Relaxed structures: ScIr2Ga4

In ScIr2Ga4, one Ga atom in 16 (10-fold site) was replaced by Si, Zn or Sn. All runs used one cell of 28 atoms, in which the atoms and the lattice relaxed.

Si substituting for Ga (10-fold site) in ScIr2Ga4 (R-3m), 1 in 16, relaxed in r2SCAN:
{"group": "R3m", "cell": {"a": 8.612, "c": 20.856}, "sites": [["Ga", "3a", 0, 0, 0.1049], ["Ga", "3a", 0, 0, 0.3663], ["Ga", "3a", 0, 0, 0.6343], ["Ga", "9b", 0.0001, 0.5, 0.1064], ["Ga", "9b", 0.1667, 0.3334, 0.9679], ["Ga", "9b", 0.1667, 0.3334, 0.6994], ["Ga", "9b", 0.1683, 0.3365, 0.2279], ["Ir", "3a", 0, 0, 0.2457], ["Ir", "3a", 0, 0, 0.7567], ["Ir", "9b", 0.1668, 0.3337, 0.0885], ["Ir", "9b", 0.1741, 0.3482, 0.578], ["Sc", "3a", 0, 0, 0.4996], ["Sc", "9b", 0.1693, 0.3385, 0.8334], ["Si", "3a", 0, 0, 0.8881]]}

Si substituting for Ga (10-fold site) in ScIr2Ga4 (R-3m), 1 in 16, relaxed in PBEsol:
{"group": "R3m", "cell": {"a": 8.59, "c": 20.737}, "sites": [["Ga", "3a", 0, 0, 0.1055], ["Ga", "3a", 0, 0, 0.3664], ["Ga", "3a", 0, 0, 0.6341], ["Ga", "9b", 0.0004, 0.5002, 0.6344], ["Ga", "9b", 0.0005, 0.5003, 0.3661], ["Ga", "9b", 0.1667, 0.3334, 0.4411], ["Ga", "9b", 0.1683, 0.3367, 0.2271], ["Ir", "3a", 0, 0, 0.2452], ["Ir", "3a", 0, 0, 0.7571], ["Ir", "9b", 0.1669, 0.3339, 0.0889], ["Ir", "9b", 0.1741, 0.3483, 0.5774], ["Sc", "3a", 0, 0, 0.4997], ["Sc", "9b", 0.1698, 0.3395, 0.8334], ["Si", "3a", 0, 0, 0.8864]]}

Si substituting for Ga (10-fold site) in ScIr2Ga4 (R-3m), 1 in 16, relaxed in HSE06:
{"group": "R3m", "cell": {"a": 8.621, "c": 20.803}, "sites": [["Ga", "3a", 0, 0, 0.1343], ["Ga", "3a", 0, 0, 0.6051], ["Ga", "3a", 0, 0, 0.8661], ["Ga", "9b", 0, 0.5, 0.6053], ["Ga", "9b", 0.0002, 0.5001, 0.1346], ["Ga", "9b", 0.167, 0.334, 0.1994], ["Ga", "9b", 0.1683, 0.3365, 0.7287], ["Ir", "3a", 0, 0, 0.257], ["Ir", "3a", 0, 0, 0.7452], ["Ir", "9b", 0.1669, 0.3337, 0.589], ["Ir", "9b", 0.1742, 0.3484, 0.0776], ["Sc", "3a", 0, 0, 0.9994], ["Sc", "9b", 0.1689, 0.3377, 0.3335], ["Si", "3a", 0, 0, 0.3883]]}

Zn substituting for Ga (10-fold site) in ScIr2Ga4 (R-3m), 1 in 16, relaxed in r2SCAN:
{"group": "R3m", "cell": {"a": 8.63, "c": 20.855}, "sites": [["Ga", "3a", 0, 0, 0.1115], ["Ga", "3a", 0, 0, 0.3651], ["Ga", "3a", 0, 0, 0.6341], ["Ga", "9b", 0.0011, 0.5005, 0.105], ["Ga", "9b", 0.0032, 0.5016, 0.8911], ["Ga", "9b", 0.1668, 0.3336, 0.9671], ["Ga", "9b", 0.1692, 0.3384, 0.699], ["Ir", "3a", 0, 0, 0.2447], ["Ir", "3a", 0, 0, 0.7533], ["Ir", "9b", 0.0015, 0.5008, 0.7547], ["Ir", "9b", 0.0064, 0.5032, 0.2451], ["Sc", "3a", 0, 0, 0.4998], ["Sc", "9b", 0.013, 0.5065, 0.5003], ["Zn", "3a", 0, 0, 0.9048]]}

Zn substituting for Ga (10-fold site) in ScIr2Ga4 (R-3m), 1 in 16, relaxed in PBEsol:
{"group": "R3m", "cell": {"a": 8.609, "c": 20.706}, "sites": [["Ga", "3a", 0, 0, 0.1111], ["Ga", "3a", 0, 0, 0.3654], ["Ga", "3a", 0, 0, 0.6342], ["Ga", "9b", 0.0009, 0.5005, 0.1064], ["Ga", "9b", 0.0014, 0.5007, 0.6336], ["Ga", "9b", 0.0029, 0.5015, 0.8908], ["Ga", "9b", 0.1687, 0.3373, 0.6992], ["Ir", "3a", 0, 0, 0.2444], ["Ir", "3a", 0, 0, 0.7545], ["Ir", "9b", 0.0014, 0.5007, 0.7552], ["Ir", "9b", 0.0061, 0.503, 0.2445], ["Sc", "3a", 0, 0, 0.5], ["Sc", "9b", 0.0101, 0.5051, 0.5002], ["Zn", "3a", 0, 0, 0.9009]]}

Zn substituting for Ga (10-fold site) in ScIr2Ga4 (R-3m), 1 in 16, relaxed in HSE06:
{"group": "R3m", "cell": {"a": 8.65, "c": 20.781}, "sites": [["Ga", "3a", 0, 0, 0.1111], ["Ga", "3a", 0, 0, 0.3652], ["Ga", "3a", 0, 0, 0.6344], ["Ga", "9b", 0.0014, 0.5007, 0.1036], ["Ga", "9b", 0.0036, 0.5018, 0.8918], ["Ga", "9b", 0.1679, 0.3358, 0.9672], ["Ga", "9b", 0.1701, 0.3402, 0.6988], ["Ir", "3a", 0, 0, 0.2442], ["Ir", "3a", 0, 0, 0.7539], ["Ir", "9b", 0.0014, 0.5007, 0.7552], ["Ir", "9b", 0.0071, 0.5036, 0.2445], ["Sc", "3a", 0, 0, 0.5], ["Sc", "9b", 0.0146, 0.5073, 0.5002], ["Zn", "3a", 0, 0, 0.9076]]}

Sn substituting for Ga (10-fold site) in ScIr2Ga4 (R-3m), 1 in 16, relaxed in r2SCAN:
{"group": "R3m", "cell": {"a": 8.691, "c": 20.946}, "sites": [["Ga", "3a", 0, 0, 0.0961], ["Ga", "3a", 0, 0, 0.3678], ["Ga", "3a", 0, 0, 0.6343], ["Ga", "9b", 0.0075, 0.5038, 0.3659], ["Ga", "9b", 0.1671, 0.3343, 0.4417], ["Ga", "9b", 0.1673, 0.3346, 0.2283], ["Ga", "9b", 0.1703, 0.3405, 0.968], ["Ir", "3a", 0, 0, 0.2467], ["Ir", "3a", 0, 0, 0.7555], ["Ir", "9b", 0.0085, 0.5043, 0.246], ["Ir", "9b", 0.1672, 0.3344, 0.0879], ["Sc", "3a", 0, 0, 0.5005], ["Sc", "9b", 0.1764, 0.3528, 0.8322], ["Sn", "3a", 0, 0, 0.8891]]}

Sn substituting for Ga (10-fold site) in ScIr2Ga4 (R-3m), 1 in 16, relaxed in PBEsol:
{"group": "R3m", "cell": {"a": 8.671, "c": 20.807}, "sites": [["Ga", "3a", 0, 0, 0.134], ["Ga", "3a", 0, 0, 0.5989], ["Ga", "3a", 0, 0, 0.8676], ["Ga", "9b", 0.0066, 0.5033, 0.8661], ["Ga", "9b", 0.1671, 0.3343, 0.9425], ["Ga", "9b", 0.1672, 0.3344, 0.7266], ["Ga", "9b", 0.1706, 0.3411, 0.4679], ["Ir", "3a", 0, 0, 0.2557], ["Ir", "3a", 0, 0, 0.7455], ["Ir", "9b", 0.0089, 0.5044, 0.7456], ["Ir", "9b", 0.1674, 0.3348, 0.5885], ["Sc", "3a", 0, 0, 0.0003], ["Sc", "9b", 0.1752, 0.3504, 0.3322], ["Sn", "3a", 0, 0, 0.3897]]}

Sn substituting for Ga (10-fold site) in ScIr2Ga4 (R-3m), 1 in 16, relaxed in r2SCAN+rVV10:
{"group": "R3m", "cell": {"a": 8.666, "c": 20.85}, "sites": [["Ga", "3a", 0, 0, 0.0967], ["Ga", "3a", 0, 0, 0.3677], ["Ga", "3a", 0, 0, 0.6342], ["Ga", "9b", 0.0073, 0.5036, 0.366], ["Ga", "9b", 0.1671, 0.3342, 0.4417], ["Ga", "9b", 0.1672, 0.3344, 0.2281], ["Ga", "9b", 0.1703, 0.3405, 0.9679], ["Ir", "3a", 0, 0, 0.2463], ["Ir", "3a", 0, 0, 0.7556], ["Ir", "9b", 0.0086, 0.5043, 0.2459], ["Ir", "9b", 0.1672, 0.3345, 0.0881], ["Sc", "3a", 0, 0, 0.5004], ["Sc", "9b", 0.1759, 0.3517, 0.8322], ["Sn", "3a", 0, 0, 0.8894]]}

Sn substituting for Ga (10-fold site) in ScIr2Ga4 (R-3m), 1 in 16, relaxed in HSE06:
{"group": "R3m", "cell": {"a": 8.7, "c": 20.88}, "sites": [["Ga", "3a", 0, 0, 0.0956], ["Ga", "3a", 0, 0, 0.3677], ["Ga", "3a", 0, 0, 0.6341], ["Ga", "9b", 0.0079, 0.504, 0.3658], ["Ga", "9b", 0.1671, 0.3342, 0.4408], ["Ga", "9b", 0.1674, 0.3347, 0.2293], ["Ga", "9b", 0.17, 0.3399, 0.9682], ["Ir", "3a", 0, 0, 0.2461], ["Ir", "3a", 0, 0, 0.7558], ["Ir", "9b", 0.0077, 0.5039, 0.2455], ["Ir", "9b", 0.1671, 0.3342, 0.0885], ["Sc", "3a", 0, 0, 0.5005], ["Sc", "9b", 0.1764, 0.3528, 0.8323], ["Sn", "3a", 0, 0, 0.8892]]}
